Relaxed surfaces of InMgF5 (C2/c)

Miller indices refer to the conventional cell with roughly a = 8.8 Å, b = 6.4 Å, c = 7.4 Å, beta = 116.5°. A slab's termination, or an adsorbate's site, needn't be the most stable one. Unless it was free, the lattice is the bulk crystal's, which may come from another functional.

A (010) slab (30 F, 6 In and 6 Mg atoms), relaxed in r2SCAN:
42
Lattice="7.2728 0 0 3.5748 7.8873 0 0 0 23.1402" pbc="T T F"
F 3.499 0.036 7.232
F 3.712 7.852 7.232
F 3.606 3.944 7.763
F 5.612 2.048 7.917
F 8.872 5.84 7.917
In 5.455 0 8.1
Mg 5.338 3.904 8.44
Mg 1.873 3.983 8.44
In 1.818 0 8.546
F 1.727 2.024 8.458
F 5.484 5.863 8.458
F 7.242 3.944 9.024
F 4.078 0.26 9.676
F 10.407 7.628 9.676
F 5.077 3.821 10.379
F 2.134 4.066 10.379
F 1.818 0 10.721
F 7.163 1.94 11.244
In 7.242 3.944 11.188
F 7.321 5.947 11.244
Mg 0 0 11.57
Mg 3.636 0 11.57
F 3.526 1.94 11.896
F 3.685 5.947 11.896
In 3.606 3.944 11.953
F 5.455 0 12.42
F 8.714 3.821 12.761
F 5.77 4.066 12.761
F 0.441 0.26 13.464
F 6.77 7.628 13.464
F 3.606 3.944 14.116
In 5.455 0 14.594
F 5.363 2.024 14.683
Mg 8.975 3.904 14.7
Mg 5.509 3.983 14.7
F 9.121 5.863 14.683
In 1.818 0 15.04
F 1.976 2.048 15.224
F 5.235 5.84 15.224
F 7.242 3.944 15.377
F 7.136 0.036 15.908
F 7.348 7.852 15.908

A (010) slab with CO added as an adsorbate (1 C, 30 F, 6 In, 6 Mg and 1 O atoms), relaxed in r2SCAN with the first 26 atoms held:
44
Lattice="7.2728 0 0 3.5748 7.8873 0 0 0 23.1402" pbc="T T F"
F 3.499 0.036 5.982
F 3.712 7.852 5.982
F 3.606 3.944 6.513
F 5.612 2.048 6.667
F 8.872 5.84 6.667
In 5.455 0 6.85
F 1.727 2.024 7.208
Mg 5.338 3.904 7.19
Mg 1.873 3.983 7.19
F 5.484 5.863 7.208
In 1.818 0 7.296
F 7.242 3.944 7.774
F 4.078 0.26 8.426
F 10.407 7.628 8.426
F 5.077 3.821 9.129
F 2.134 4.066 9.129
F 1.818 0 9.471
In 7.242 3.944 9.938
F 7.163 1.94 9.994
F 7.321 5.947 9.994
Mg 0 0 10.32
Mg 3.636 0 10.32
F 3.526 1.94 10.646
F 3.685 5.947 10.646
In 3.606 3.944 10.703
F 5.455 0 11.17
F 8.695 3.815 11.506
F 5.754 4.064 11.533
F 0.571 0.323 12.134
F 6.837 7.645 12.27
F 3.552 3.956 12.858
In 8.868 7.857 13.338
F 5.297 1.988 13.362
Mg 8.921 3.888 13.438
Mg 5.432 3.963 13.51
F 9.035 5.842 13.471
In 1.764 0.024 13.789
F 5.22 5.871 13.947
F 1.964 2.063 14.046
F 7.196 3.899 14.137
F 7.04 0.04 14.567
F 7.254 7.868 14.742
C 4.706 3.423 15.777
O 4.52 3.069 16.825
